Relaxed structures: I4/mmm In(101) on Pnma Cr3C2(100)

7 cells of In(101) on 2 of Cr3C2(100), with [10-1] along [010]; the film is strained by −1.7% and −3.2% in the plane and +4.0% along its normal. The learned potential PET-MAD placed the film on the substrate, for up to three pairs of terminations. DFT then relaxed up to 6 Å on each side of the interface, with the rest of the substrate held and the rest of the film rigid, and the same atoms of each slab alone.

The interface (32 C, 48 Cr and 35 In atoms), relaxed in r2SCAN+rVV10:
115
Lattice="-5.5796 0 0 -2.7898 -11.3831 0 0 0 38.4" pbc="T T F"
Cr -6.279 -4.932 7.649
Cr -3.489 -4.932 7.649
C -4.885 -3.55 7.797
C -2.095 -3.55 7.797
Cr -4.884 -8.099 8.091
Cr -2.094 -8.099 8.091
C -4.883 -6.195 8.272
C -2.093 -6.195 8.272
C -3.498 -0.598 8.407
C -0.709 -0.598 8.407
Cr -3.49 -2.528 8.647
Cr -0.7 -2.528 8.647
Cr -7.674 -10.673 8.815
Cr -4.885 -10.673 8.815
C -6.28 -9.072 8.913
C -3.49 -9.072 8.913
Cr -6.277 -6.714 9.58
Cr -3.487 -6.714 9.58
Cr -4.883 -4.528 9.669
Cr -2.093 -4.528 9.669
C -4.882 -2.264 10.233
C -2.093 -2.264 10.233
Cr -3.486 -0.736 10.353
Cr -0.697 -0.736 10.353
Cr -7.671 -8.783 10.554
Cr -4.881 -8.783 10.554
C -7.67 -10.768 10.848
C -4.88 -10.768 10.848
C -6.277 -5.127 11.05
C -3.487 -5.127 11.05
Cr -6.277 -3.109 11.35
Cr -3.487 -3.109 11.35
Cr -4.883 -6.468 11.64
Cr -2.093 -6.468 11.64
C -6.277 -8.02 11.754
C -3.487 -8.02 11.754
Cr -6.277 -10.25 12.24
Cr -3.487 -10.25 12.24
Cr -4.882 -1.106 12.408
Cr -2.092 -1.106 12.408
C -4.886 -3.381 12.914
C -2.089 -3.381 12.917
Cr -6.279 -4.917 13.066
Cr -3.49 -4.924 13.06
Cr -4.887 -8.274 13.324
Cr -2.085 -8.272 13.331
C -4.877 -6.263 13.652
C -2.104 -6.26 13.653
C -3.486 -0.55 13.729
C -0.694 -0.54 13.717
Cr -0.698 -2.556 14.048
Cr -3.488 -2.568 14.053
Cr -7.67 -10.6 14.302
Cr -4.876 -10.605 14.294
C -6.273 -9.096 14.467
C -3.484 -9.05 14.48
Cr -6.281 -6.782 14.994
Cr -3.497 -6.837 15.006
Cr -4.889 -4.602 15.09
Cr -2.102 -4.61 15.093
C -4.87 -2.399 15.696
C -2.107 -2.399 15.689
Cr -3.501 -0.814 15.77
Cr -0.692 -0.795 15.777
Cr -4.896 -8.764 16.026
Cr -7.649 -8.76 16.052
C -7.627 -10.776 16.346
C -4.856 -10.779 16.315
C -6.287 -5.195 16.33
C -3.497 -5.219 16.288
Cr -6.283 -3.246 16.695
Cr -3.492 -3.218 16.797
C -6.277 -7.704 16.89
C -3.484 -7.922 17.139
Cr -2.128 -6.318 17.149
Cr -4.879 -6.321 17.175
Cr -3.447 -10.118 17.573
Cr -4.974 -1.172 17.576
Cr -2.102 -1.183 17.557
Cr -6.213 -10.46 17.708
In -4.632 -8.347 19.285
In -3.614 -4.938 19.28
In -0.803 -3.025 19.401
In -6.47 -6.103 19.638
In -3.646 -1.856 19.77
In -1.288 -0.022 19.849
In -7.422 -9.385 19.861
In -3.673 -7.998 22.298
In -3.696 -4.774 22.323
In -0.931 -3.198 22.421
In -6.465 -9.648 22.632
In -6.494 -6.428 22.605
In -3.716 -11.269 22.671
In -3.763 -1.544 22.674
In -7.858 -11.323 25.376
In -5.068 -9.697 25.376
In -2.278 -8.07 25.376
In -5.068 -6.444 25.376
In -2.278 -4.818 25.376
In -5.068 -3.192 25.376
In -2.278 -1.566 25.376
In -6.018 -11.329 28.14
In -3.228 -9.703 28.14
In -6.018 -8.077 28.14
In -3.228 -6.451 28.14
In -6.018 -4.825 28.14
In -3.228 -3.198 28.14
In -0.438 -1.572 28.14
In -4.171 -11.32 30.914
In -6.961 -9.694 30.914
In -4.171 -8.067 30.914
In -6.961 -6.441 30.914
In -4.171 -4.815 30.914
In -1.381 -3.189 30.914
In -4.171 -1.563 30.914

The slab of Pnma Cr3C2(100) alone (32 C and 48 Cr atoms), relaxed in r2SCAN+rVV10:
80
Lattice="-5.5796 0 0 -2.7898 -11.3831 0 0 0 23.04" pbc="T T F"
Cr -6.279 -4.932 6.55
Cr -3.489 -4.932 6.55
C -4.885 -3.55 6.698
C -2.095 -3.55 6.698
Cr -4.884 -8.099 6.992
Cr -2.094 -8.099 6.992
C -4.883 -6.195 7.172
C -2.093 -6.195 7.172
C -3.498 -0.598 7.308
C -0.709 -0.598 7.308
Cr -3.49 -2.528 7.548
Cr -0.7 -2.528 7.548
Cr -7.674 -10.673 7.716
Cr -4.885 -10.673 7.716
C -6.28 -9.072 7.813
C -3.49 -9.072 7.813
Cr -6.277 -6.714 8.481
Cr -3.487 -6.714 8.481
Cr -4.883 -4.528 8.57
Cr -2.093 -4.528 8.57
C -4.882 -2.264 9.133
C -2.093 -2.264 9.133
Cr -3.486 -0.736 9.254
Cr -0.697 -0.736 9.254
Cr -7.671 -8.783 9.455
Cr -4.881 -8.783 9.455
C -7.67 -10.768 9.748
C -4.88 -10.768 9.748
C -6.277 -5.127 9.951
C -3.487 -5.127 9.951
Cr -6.277 -3.109 10.251
Cr -3.487 -3.109 10.251
Cr -4.883 -6.468 10.54
Cr -2.093 -6.468 10.54
C -6.277 -8.02 10.655
C -3.487 -8.02 10.655
Cr -6.277 -10.25 11.141
Cr -3.487 -10.25 11.141
Cr -4.882 -1.106 11.309
Cr -2.092 -1.106 11.309
C -4.882 -3.38 11.804
C -2.092 -3.38 11.804
Cr -6.277 -4.92 11.981
Cr -3.487 -4.92 11.981
Cr -4.882 -8.261 12.248
Cr -2.092 -8.261 12.248
C -4.882 -6.25 12.56
C -2.092 -6.25 12.56
C -3.487 -0.546 12.619
C -0.697 -0.546 12.619
Cr -3.487 -2.57 12.928
Cr -0.697 -2.57 12.928
Cr -7.671 -10.598 13.183
Cr -4.882 -10.598 13.183
C -6.277 -9.073 13.372
C -3.487 -9.073 13.372
Cr -6.278 -6.773 13.931
Cr -3.488 -6.773 13.931
Cr -4.882 -4.618 14.064
Cr -2.092 -4.618 14.064
C -4.882 -2.401 14.566
C -2.092 -2.401 14.566
Cr -3.488 -0.826 14.666
Cr -0.698 -0.826 14.666
Cr -7.67 -8.812 14.989
Cr -4.88 -8.812 14.989
C -7.672 -10.8 15.201
C -4.882 -10.8 15.201
C -6.275 -5.13 15.373
C -3.485 -5.13 15.373
Cr -6.277 -3.17 15.645
Cr -3.487 -3.17 15.645
C -6.276 -7.835 15.901
C -3.486 -7.835 15.901
Cr -4.88 -6.423 15.968
Cr -2.09 -6.423 15.968
Cr -6.278 -10.367 16.479
Cr -3.488 -10.366 16.479
Cr -4.883 -1.122 16.459
Cr -2.093 -1.122 16.459

The strained slab of I4/mmm In(101) alone (35 In atoms), relaxed in r2SCAN+rVV10:
35
Lattice="-5.5796 0 0 -2.7898 -11.3831 0 0 0 25.6" pbc="T T F"
In -5.794 -11.246 7.146
In -3.004 -9.622 7.143
In -5.793 -7.994 7.14
In -3.002 -6.368 7.142
In -5.79 -4.743 7.141
In -3.001 -3.115 7.141
In -5.792 -1.49 7.144
In -3.901 -11.272 9.967
In -6.691 -9.645 9.966
In -3.902 -8.019 9.964
In -6.693 -6.394 9.964
In -3.904 -4.768 9.964
In -1.115 -3.142 9.965
In -3.903 -1.516 9.966
In -7.609 -11.283 12.794
In -4.819 -9.657 12.794
In -2.029 -8.031 12.794
In -4.819 -6.405 12.794
In -2.029 -4.779 12.794
In -4.819 -3.152 12.794
In -2.029 -1.526 12.794
In -5.769 -11.29 15.558
In -2.979 -9.664 15.558
In -5.769 -8.038 15.558
In -2.979 -6.411 15.558
In -5.769 -4.785 15.558
In -2.979 -3.159 15.558
In -5.769 -1.533 15.558
In -3.922 -11.28 18.333
In -6.712 -9.654 18.333
In -3.922 -8.028 18.333
In -6.712 -6.402 18.333
In -3.922 -4.776 18.333
In -1.132 -3.15 18.333
In -3.922 -1.523 18.333

The interface (32 C, 48 Cr and 35 In atoms), relaxed in r2SCAN+rVV10:
115
Lattice="-5.5796 0 0 -2.7898 -11.3831 0 0 0 38.4" pbc="T T F"
Cr -4.886 -1.51 7.591
Cr -2.096 -1.51 7.591
Cr -6.276 -4.884 8.048
Cr -3.486 -4.884 8.048
C -4.882 -3.394 8.005
C -2.092 -3.394 8.005
Cr -4.883 -8.091 8.542
Cr -2.094 -8.091 8.542
C -3.491 -0.608 8.598
C -0.701 -0.608 8.598
C -4.881 -6.142 8.668
C -2.092 -6.142 8.668
Cr -7.674 -10.652 9.226
Cr -4.885 -10.652 9.226
Cr -3.487 -2.613 9.178
Cr -0.698 -2.613 9.178
C -6.278 -9.133 9.325
C -3.489 -9.133 9.325
Cr -6.276 -6.701 9.965
Cr -3.486 -6.701 9.965
Cr -4.883 -4.561 10.088
Cr -2.093 -4.561 10.088
C -4.882 -2.238 10.691
C -2.092 -2.238 10.691
Cr -3.487 -0.719 10.755
Cr -0.697 -0.719 10.755
Cr -7.671 -8.776 10.98
Cr -4.881 -8.776 10.98
C -7.671 -10.76 11.257
C -4.881 -10.76 11.257
C -6.277 -5.129 11.47
C -3.487 -5.129 11.47
Cr -6.277 -3.112 11.785
Cr -3.487 -3.112 11.785
Cr -4.883 -6.459 12.041
Cr -2.093 -6.459 12.041
C -6.277 -8.012 12.167
C -3.487 -8.012 12.167
Cr -6.277 -10.277 12.683
Cr -3.487 -10.277 12.683
Cr -4.882 -1.106 12.812
Cr -2.092 -1.106 12.812
C -4.881 -3.4 13.344
C -2.091 -3.401 13.35
Cr -6.275 -4.943 13.465
Cr -3.485 -4.943 13.465
Cr -4.88 -8.293 13.691
Cr -2.091 -8.294 13.698
C -4.879 -6.273 14.05
C -2.09 -6.271 14.056
C -3.489 -0.6 14.212
C -0.696 -0.601 14.212
Cr -3.488 -2.586 14.466
Cr -0.694 -2.587 14.467
Cr -7.672 -10.662 14.74
Cr -4.881 -10.663 14.738
C -6.278 -9.125 14.815
C -3.484 -9.126 14.815
Cr -6.267 -6.825 15.395
Cr -3.489 -6.825 15.398
Cr -4.878 -4.59 15.492
Cr -2.089 -4.593 15.498
C -4.885 -2.402 16.094
C -2.095 -2.392 16.158
Cr -4.883 -8.761 16.317
Cr -3.462 -0.787 16.268
Cr -0.725 -0.787 16.266
Cr -7.669 -8.757 16.358
C -6.272 -5.233 16.698
C -3.476 -5.23 16.699
C -7.672 -10.768 16.751
C -4.885 -10.778 16.776
Cr -6.256 -3.278 17.142
Cr -3.518 -3.274 17.146
C -3.492 -7.909 17.449
C -6.266 -7.908 17.467
Cr -4.865 -6.361 17.499
Cr -2.078 -6.381 17.476
Cr -6.28 -10.003 17.934
Cr -3.487 -10.003 17.927
In -4.877 -1.181 18.701
In -4.907 -4.374 19.52
In -2.108 -3.17 19.575
In -4.946 -8.172 19.685
In -2.067 -0.08 19.847
In -2.294 -6.378 20.174
In -7.689 -9.667 20.266
In -5.742 -3.449 22.3
In -2.897 -1.737 22.355
In -5.6 -6.652 22.466
In -0.072 -0.27 22.62
In -5.625 -9.892 22.743
In -2.952 -4.839 22.709
In -2.891 -8.184 22.764
In -3.718 -9.822 25.451
In -6.508 -8.196 25.451
In -3.718 -6.57 25.451
In -6.508 -4.944 25.451
In -3.718 -3.318 25.451
In -0.928 -1.692 25.451
In -3.718 -0.066 25.451
In -7.458 -9.829 28.215
In -4.668 -8.203 28.215
In -1.878 -6.577 28.215
In -4.668 -4.95 28.215
In -1.878 -3.324 28.215
In -4.668 -1.698 28.215
In -1.878 -0.072 28.215
In -5.611 -9.819 30.99
In -2.821 -8.193 30.99
In -5.611 -6.567 30.99
In -2.821 -4.941 30.99
In -5.611 -3.315 30.99
In -2.821 -1.689 30.99
In -0.031 -0.062 30.99

The slab of Pnma Cr3C2(100) alone (32 C and 48 Cr atoms), relaxed in r2SCAN+rVV10:
80
Lattice="-5.5796 0 0 -2.7898 -11.3831 0 0 0 24" pbc="T T F"
Cr -4.886 -1.51 6.85
Cr -2.096 -1.51 6.85
Cr -6.276 -4.884 7.307
Cr -3.486 -4.884 7.307
C -4.882 -3.394 7.264
C -2.092 -3.394 7.264
Cr -4.883 -8.091 7.801
Cr -2.094 -8.091 7.801
C -4.881 -6.142 7.926
C -2.092 -6.142 7.926
C -3.491 -0.608 7.857
C -0.701 -0.608 7.857
Cr -3.487 -2.613 8.436
Cr -0.698 -2.613 8.436
Cr -7.674 -10.652 8.485
Cr -4.885 -10.652 8.485
C -6.278 -9.133 8.583
C -3.489 -9.133 8.583
Cr -6.276 -6.701 9.224
Cr -3.486 -6.701 9.224
Cr -4.883 -4.561 9.346
Cr -2.093 -4.561 9.346
C -4.882 -2.238 9.95
C -2.092 -2.238 9.95
Cr -3.487 -0.719 10.014
Cr -0.697 -0.719 10.014
Cr -7.671 -8.776 10.239
Cr -4.881 -8.776 10.239
C -7.671 -10.76 10.516
C -4.881 -10.76 10.516
C -6.277 -5.129 10.728
C -3.487 -5.129 10.728
Cr -6.277 -3.112 11.043
Cr -3.487 -3.112 11.043
Cr -4.883 -6.459 11.3
Cr -2.093 -6.459 11.3
C -6.277 -8.012 11.426
C -3.487 -8.012 11.426
Cr -6.277 -10.277 11.942
Cr -3.487 -10.277 11.942
Cr -4.882 -1.106 12.071
Cr -2.092 -1.106 12.071
C -4.882 -3.39 12.621
C -2.092 -3.39 12.62
Cr -6.277 -4.941 12.729
Cr -3.487 -4.941 12.729
Cr -4.882 -8.282 12.944
Cr -2.092 -8.282 12.944
C -4.882 -6.27 13.297
C -2.092 -6.27 13.297
C -3.486 -0.623 13.485
C -0.697 -0.623 13.485
Cr -3.487 -2.598 13.734
Cr -0.697 -2.598 13.734
Cr -7.671 -10.687 14.002
Cr -4.881 -10.687 14.002
C -6.277 -9.167 14.031
C -3.487 -9.167 14.031
Cr -6.276 -6.81 14.663
Cr -3.486 -6.81 14.663
Cr -4.882 -4.651 14.752
Cr -2.092 -4.651 14.752
C -4.881 -2.345 15.447
C -2.091 -2.345 15.446
Cr -7.672 -8.777 15.521
Cr -4.882 -8.777 15.521
Cr -3.487 -0.771 15.541
Cr -0.697 -0.771 15.541
C -6.277 -5.221 16.042
C -3.488 -5.221 16.042
C -7.672 -10.798 16.117
C -4.882 -10.798 16.118
Cr -6.276 -3.305 16.32
Cr -3.486 -3.305 16.32
C -6.277 -7.94 16.688
C -3.487 -7.941 16.688
Cr -4.882 -6.475 16.701
Cr -2.093 -6.475 16.701
Cr -6.277 -9.849 17.12
Cr -3.487 -9.849 17.12

The interface (32 C, 48 Cr and 35 In atoms), relaxed in r2SCAN+rVV10:
115
Lattice="-5.5796 0 0 -2.7898 -11.3831 0 0 0 38.4" pbc="T T F"
Cr -6.283 -10.31 7.663
Cr -3.494 -10.31 7.663
Cr -4.882 -0.996 7.68
Cr -2.092 -0.996 7.68
Cr -6.278 -4.969 8.191
Cr -3.488 -4.969 8.191
C -4.885 -3.514 8.233
C -2.095 -3.514 8.233
Cr -4.884 -8.264 8.468
Cr -2.094 -8.264 8.468
C -4.884 -6.274 8.768
C -2.094 -6.274 8.768
C -3.486 -0.587 8.976
C -0.697 -0.587 8.976
Cr -3.489 -2.581 9.18
Cr -0.699 -2.581 9.18
Cr -7.674 -10.556 9.509
Cr -4.884 -10.556 9.509
C -6.279 -9 9.582
C -3.489 -9 9.582
Cr -6.279 -6.793 10.057
Cr -3.489 -6.793 10.057
Cr -4.884 -4.595 10.201
Cr -2.094 -4.595 10.201
C -4.882 -2.287 10.786
C -2.092 -2.287 10.786
Cr -3.486 -0.772 10.962
Cr -0.697 -0.772 10.962
Cr -7.672 -8.778 11.219
Cr -4.882 -8.778 11.219
C -7.67 -10.809 11.527
C -4.88 -10.809 11.527
C -6.278 -5.144 11.596
C -3.488 -5.144 11.596
Cr -6.277 -3.131 11.904
Cr -3.487 -3.131 11.904
Cr -4.883 -6.456 12.179
Cr -2.093 -6.456 12.179
C -6.277 -7.999 12.383
C -3.487 -7.999 12.383
Cr -6.275 -10.255 12.861
Cr -3.485 -10.258 12.863
Cr -4.878 -1.098 13.016
Cr -2.091 -1.102 13.013
C -4.88 -3.376 13.497
C -2.091 -3.372 13.493
Cr -6.279 -4.911 13.597
Cr -3.487 -4.911 13.598
Cr -4.883 -8.259 13.928
Cr -2.095 -8.259 13.933
C -4.886 -6.237 14.184
C -2.096 -6.24 14.187
C -3.482 -0.589 14.414
C -0.693 -0.587 14.408
Cr -3.484 -2.569 14.635
Cr -0.695 -2.568 14.631
Cr -4.876 -10.649 14.945
Cr -7.664 -10.648 14.95
C -6.279 -9.123 15.018
C -3.486 -9.126 15.018
Cr -6.284 -6.789 15.532
Cr -3.502 -6.78 15.534
Cr -4.888 -4.572 15.636
Cr -2.084 -4.582 15.629
C -4.855 -2.395 16.341
C -2.071 -2.402 16.26
Cr -0.685 -0.806 16.439
Cr -4.884 -8.716 16.543
Cr -3.473 -0.799 16.454
Cr -7.675 -8.729 16.579
C -7.662 -10.777 16.846
C -4.85 -10.78 16.836
C -6.288 -5.188 16.834
C -3.503 -5.186 16.832
Cr -6.27 -3.268 17.299
Cr -3.427 -3.285 17.29
C -6.292 -7.698 17.422
C -3.506 -7.705 17.427
Cr -4.916 -6.289 17.68
Cr -2.138 -6.291 17.711
In -4.213 -9.739 19.027
In -1.954 -1.378 19.012
In -7.179 -10.975 19.108
In -1.848 -4.327 19.666
In -4.725 -3.02 19.685
In -6.533 -7.905 19.813
In -3.744 -6.586 20.141
In -1.821 -0.767 21.988
In -7.346 -10.547 22.438
In -4.53 -8.973 22.431
In -4.652 -2.249 22.547
In -1.885 -3.926 22.577
In -7.335 -7.281 22.661
In -4.682 -5.486 22.681
In -5.398 -10.444 25.349
In -2.608 -8.818 25.349
In -5.398 -7.192 25.349
In -2.608 -5.566 25.349
In -5.398 -3.94 25.349
In -2.608 -2.314 25.349
In -5.398 -0.687 25.349
In -3.558 -10.451 28.113
In -6.348 -8.825 28.113
In -3.558 -7.199 28.113
In -6.348 -5.572 28.113
In -3.558 -3.946 28.113
In -0.768 -2.32 28.113
In -3.558 -0.694 28.113
In -7.291 -10.441 30.887
In -4.501 -8.815 30.887
In -7.291 -7.189 30.887
In -4.501 -5.563 30.887
In -1.711 -3.937 30.887
In -4.501 -2.311 30.887
In -1.711 -0.684 30.887

The slab of Pnma Cr3C2(100) alone (32 C and 48 Cr atoms), relaxed in r2SCAN+rVV10:
80
Lattice="-5.5796 0 0 -2.7898 -11.3831 0 0 0 23.04" pbc="T T F"
Cr -6.283 -10.31 6.546
Cr -3.494 -10.31 6.546
Cr -4.882 -0.996 6.562
Cr -2.092 -0.996 6.562
Cr -6.278 -4.969 7.073
Cr -3.488 -4.969 7.073
C -4.885 -3.514 7.115
C -2.095 -3.514 7.115
Cr -4.884 -8.264 7.35
Cr -2.094 -8.264 7.35
C -4.884 -6.274 7.65
C -2.094 -6.274 7.65
C -3.486 -0.587 7.858
C -0.697 -0.587 7.858
Cr -3.489 -2.581 8.062
Cr -0.699 -2.581 8.062
Cr -7.674 -10.556 8.391
Cr -4.884 -10.556 8.391
C -6.279 -9 8.464
C -3.489 -9 8.464
Cr -6.279 -6.793 8.94
Cr -3.489 -6.793 8.94
Cr -4.884 -4.595 9.084
Cr -2.094 -4.595 9.084
C -4.882 -2.287 9.669
C -2.092 -2.287 9.669
Cr -3.486 -0.772 9.844
Cr -0.697 -0.772 9.844
Cr -7.672 -8.778 10.101
Cr -4.882 -8.778 10.101
C -7.67 -10.809 10.409
C -4.88 -10.809 10.409
C -6.278 -5.144 10.479
C -3.488 -5.144 10.479
Cr -6.277 -3.131 10.786
Cr -3.487 -3.131 10.786
Cr -4.883 -6.456 11.061
Cr -2.093 -6.456 11.061
C -6.277 -7.999 11.265
C -3.487 -7.999 11.265
Cr -6.276 -10.255 11.74
Cr -3.486 -10.255 11.74
Cr -4.882 -1.117 11.886
Cr -2.092 -1.117 11.886
C -4.882 -3.367 12.401
C -2.092 -3.367 12.402
Cr -6.277 -4.916 12.488
Cr -3.487 -4.916 12.488
Cr -4.881 -8.252 12.819
Cr -2.092 -8.252 12.819
C -4.883 -6.242 13.068
C -2.093 -6.242 13.068
C -3.487 -0.607 13.283
C -0.697 -0.607 13.283
Cr -3.487 -2.585 13.525
Cr -0.697 -2.585 13.525
Cr -7.671 -10.657 13.79
Cr -4.881 -10.657 13.79
C -6.276 -9.139 13.889
C -3.486 -9.139 13.889
Cr -6.276 -6.783 14.437
Cr -3.486 -6.783 14.437
Cr -4.882 -4.645 14.519
Cr -2.092 -4.645 14.519
C -4.883 -2.327 15.282
C -2.093 -2.326 15.288
Cr -3.486 -0.762 15.308
Cr -0.697 -0.762 15.308
Cr -7.672 -8.808 15.464
Cr -4.882 -8.808 15.464
C -7.675 -10.769 15.695
C -4.885 -10.768 15.695
C -6.277 -5.182 15.812
C -3.487 -5.182 15.812
Cr -6.277 -3.309 16.11
Cr -3.49 -3.309 16.11
C -6.277 -7.799 16.346
C -3.487 -7.799 16.346
Cr -4.882 -6.432 16.487
Cr -2.092 -6.432 16.487
